Relaxed structures from a DFT study of Nb on Si's site in SiC (P63mc); 4H polytype, on the Si site with 4 C at 1.88 to 1.89 Å

They can include metastable forms, forms that only their symmetry keeps from distorting, and reference structures, such as a clean host or a free molecule. Many lattices were held, and may come from another functional. Learned potentials proposed many of the starting structures, and made any amorphous part.

A supercell with the defect (80 C, 1 Nb and 79 Si atoms, charge +1), relaxed in r2SCAN:
160
Lattice="-6.1558 10.6622 0 7.6948 -2.6655 -10.0772 -12.3116 -5.3311 0" pbc="T T T"
Si -6.123 -5.371 -10.072
Si 0.001 -5.334 -10.076
Si -4.561 -2.672 -10.071
Si -1.523 -2.669 -10.075
Si 1.534 -2.681 -10.075
Si 4.616 -2.673 -10.076
Si -9.251 0.047 -10.071
Si -6.133 0.049 -10.072
Si -3.071 0.003 -10.076
Si 3.045 -0.045 -10.073
Si -10.769 2.667 -10.074
Si -4.614 2.68 -10.075
Si -1.555 2.665 -10.075
Si 1.484 2.658 -10.073
Si -0.008 5.333 -10.076
C -6.153 -5.333 -8.189
C -3.077 -5.331 -8.189
C -4.611 -2.665 -8.188
C -1.535 -2.666 -8.188
C 1.539 -2.669 -8.187
C 4.617 -2.666 -8.188
C -9.235 0.005 -8.188
C -6.153 0.005 -8.189
C -3.078 0 -8.189
C -0.001 -0.001 -8.19
C 3.075 -0.004 -8.19
C -10.772 2.667 -8.188
C -7.696 2.666 -8.189
C -4.617 2.67 -8.187
C -1.543 2.666 -8.187
C 1.533 2.666 -8.19
C -6.156 5.33 -8.187
C -3.078 5.332 -8.188
C -0.001 5.331 -8.188
C -7.695 -2.664 -8.104
Si -4.611 -6.223 -7.553
Si -3.069 -3.556 -7.553
Si 0 -3.556 -7.556
Si -4.612 -0.885 -7.554
Si -1.54 -0.89 -7.557
Si 1.532 -0.894 -7.557
Si 4.617 -0.892 -7.557
Si -9.235 1.785 -7.552
Si -6.155 1.786 -7.555
Si -3.081 1.777 -7.557
Si -0.009 1.774 -7.557
Si -7.694 4.443 -7.557
Si -4.616 4.446 -7.556
Si -1.542 4.444 -7.557
Si 1.535 4.445 -7.557
Si -3.079 7.106 -7.557
Si 0 7.109 -7.558
Si -6.131 -3.567 -7.539
Si -7.695 -0.859 -7.538
Si 3.052 1.763 -7.54
C -7.695 -6.215 -5.666
C -9.239 -3.557 -5.655
C -6.15 -3.556 -5.654
C -3.077 -3.554 -5.661
C -10.77 -0.89 -5.666
C -7.694 -0.882 -5.655
C -4.618 -0.888 -5.663
C -1.54 -0.889 -5.663
C 1.538 -0.887 -5.666
C -12.311 1.778 -5.665
C -9.235 1.778 -5.661
C -6.159 1.778 -5.664
C -3.08 1.776 -5.664
C 0 1.776 -5.666
C -10.774 4.442 -5.661
C -7.699 4.441 -5.665
C -4.617 4.444 -5.657
C -1.54 4.444 -5.659
C -6.157 7.108 -5.663
C -3.078 7.108 -5.658
Si -6.154 -5.333 -5.036
Si -7.694 -2.665 -5.04
Si -4.612 -2.663 -5.034
Si -1.539 -2.665 -5.039
Si -9.234 0.003 -5.035
Si -6.153 0.003 -5.035
Si -3.077 0 -5.04
Si -0.001 0 -5.042
Si 3.076 -0.003 -5.037
Si -10.773 2.666 -5.038
Si -7.697 2.666 -5.039
Si -4.62 2.662 -5.048
Si -1.537 2.662 -5.049
Si 1.536 2.666 -5.037
Si -9.235 5.331 -5.038
Si -6.162 5.33 -5.047
Si -3.078 5.332 -5.038
Si 0.005 5.331 -5.048
Si -4.619 8.001 -5.049
Si -1.536 8.002 -5.048
C -9.234 -5.331 -3.15
C -10.771 -2.666 -3.151
C -7.695 -2.667 -3.153
C -12.3 -0.004 -3.16
C -9.231 -0.002 -3.15
C -6.156 -0.003 -3.15
C 0.002 0 -3.154
C -13.847 2.677 -3.161
C -7.696 2.664 -3.15
C -4.625 2.657 -3.16
C -1.53 2.658 -3.161
C -12.312 5.333 -3.15
C -9.238 5.33 -3.151
C -6.167 5.327 -3.159
C -4.618 8.007 -3.161
C -4.616 -2.665 -3.148
C -3.077 -0.001 -3.15
C -10.772 2.665 -3.149
C -3.078 5.331 -3.113
C -7.695 7.996 -3.149
Si -13.815 0.908 -2.558
Si -3.077 3.513 -2.559
Si -4.651 6.239 -2.559
Si -10.772 -4.443 -2.521
Si -7.694 -4.442 -2.519
Si -12.306 -1.78 -2.526
Si -9.23 -1.778 -2.52
Si -6.156 -1.78 -2.519
Si -3.078 -1.778 -2.518
Si -10.762 0.889 -2.521
Si -7.692 0.886 -2.519
Si -4.619 0.878 -2.521
Si -1.535 0.881 -2.523
Si -15.388 3.558 -2.525
Si -12.305 3.561 -2.521
Si -9.233 3.554 -2.52
Si -6.16 3.55 -2.526
Si -10.773 6.221 -2.519
Si -7.705 6.22 -2.522
Si -6.16 8.89 -2.523
C -13.718 0.964 -0.672
C -3.076 3.401 -0.674
C -4.746 6.294 -0.672
C -10.771 -4.443 -0.625
C -12.307 -1.778 -0.628
C -9.229 -1.778 -0.625
C -6.158 -1.784 -0.625
C -10.744 0.89 -0.625
C -7.687 0.886 -0.625
C -4.626 0.863 -0.624
C -1.531 0.869 -0.627
C -15.388 3.556 -0.628
C -12.296 3.575 -0.625
C -9.232 3.556 -0.625
C -6.157 3.552 -0.628
C -13.851 6.22 -0.625
C -10.776 6.225 -0.624
C -7.721 6.221 -0.626
C -9.236 8.884 -0.624
C -6.167 8.9 -0.626
Nb -3.078 5.328 -0.068
Si -10.762 -2.669 0.001
Si -7.701 2.66 0
Si -15.388 5.339 0
Si -10.774 7.997 0
